Relaxed structures: GaSb/In0.3125Al0.6875As0.125Sb0.875 on GaSb(001)

Each layer is strained to the substrate's lattice, and an alloy is one quasirandom cell.

A superlattice of the two layers (Al15As3Ga24In9Sb45), relaxed in r2SCAN:
96
Lattice="8.6394 0 0 0 8.6394 0 0 0 37.2895" pbc="T T T"
Ga 4.351 8.526 0.745
Ga 8.626 4.346 0.834
Ga 4.347 4.438 0.791
Ga 8.623 8.606 0.815
Sb 2.176 4.363 2.309
Sb 2.182 8.593 2.284
Sb 6.469 8.612 2.334
Sb 6.475 4.343 2.354
Ga 2.189 2.153 3.782
Ga 6.459 2.154 3.834
Ga 2.163 6.484 3.87
Ga 6.484 6.483 3.885
Sb 0.015 2.156 5.319
Sb 4.311 2.156 5.368
Sb 0.007 6.483 5.388
Sb 4.32 6.48 5.393
Ga 0.005 0.015 6.88
Ga 4.318 0.003 6.903
Ga 0.006 4.304 6.878
Ga 4.318 4.313 6.902
Sb 2.154 0.004 8.413
Sb 6.489 0.006 8.409
Sb 2.155 4.313 8.417
Sb 6.488 4.312 8.413
Ga 2.153 2.155 9.938
Ga 6.488 2.155 9.941
Ga 2.152 6.481 9.933
Ga 6.489 6.482 9.935
Sb 4.318 2.148 11.443
Sb 4.317 6.489 11.449
Sb 0.003 2.156 11.469
Sb 0.004 6.48 11.472
Ga 4.316 4.312 12.943
Ga 0.005 0.002 13.001
Ga 4.314 0.005 12.989
Ga 0.005 4.314 12.991
Sb 2.164 0.012 14.534
Sb 6.474 0.003 14.506
Sb 2.182 4.301 14.494
Sb 6.458 4.309 14.472
Ga 6.467 2.17 16.018
Ga 2.186 6.458 16.008
Ga 6.453 6.461 15.989
Ga 2.172 2.174 16.075
Sb 8.628 6.4 17.461
Sb 4.349 2.162 17.603
Sb 8.61 2.227 17.558
Sb 4.33 6.469 17.56
Al 4.359 4.333 19.142
Al 8.592 4.364 19.127
Al 4.346 8.618 19.121
In 8.606 8.585 19.162
Sb 2.149 4.354 20.589
Sb 2.259 8.607 20.709
Sb 6.48 4.432 20.754
Sb 6.369 8.509 20.816
In 2.142 2.2 22.319
In 6.495 2.157 22.369
In 2.242 6.436 22.434
Al 6.374 6.462 22.497
Sb 4.297 2.247 24.031
As 4.387 6.403 23.98
Sb 8.576 6.503 24.032
Sb 0.025 2.129 24.106
Al 4.326 4.443 25.468
Al 8.638 4.336 25.557
In 4.256 8.551 25.559
Al 0.108 8.616 25.656
Sb 2.191 4.349 27.049
Sb 6.449 4.338 27.054
As 2.098 8.623 27.14
Sb 6.559 8.632 27.155
Al 2.163 2.082 28.529
Al 2.154 6.569 28.54
Al 6.461 2.193 28.621
Al 6.47 6.456 28.638
Sb 4.297 2.141 30.15
Sb 0.008 2.238 30.12
Sb 0.02 6.402 30.091
Sb 4.286 6.503 30.132
Al 4.299 4.333 31.672
Al 0.002 4.35 31.736
Al 4.331 8.63 31.715
In 8.605 8.612 31.76
Sb 2.175 4.349 33.235
Sb 6.443 4.436 33.258
Sb 2.255 8.619 33.316
Sb 6.359 8.53 33.397
In 6.459 2.201 34.92
In 2.179 2.187 34.959
Al 6.347 6.443 35.034
In 2.276 6.459 35.053
Sb 8.627 2.166 36.648
As 4.418 6.458 36.606
Sb 8.548 6.467 36.553
Sb 4.333 2.183 36.684
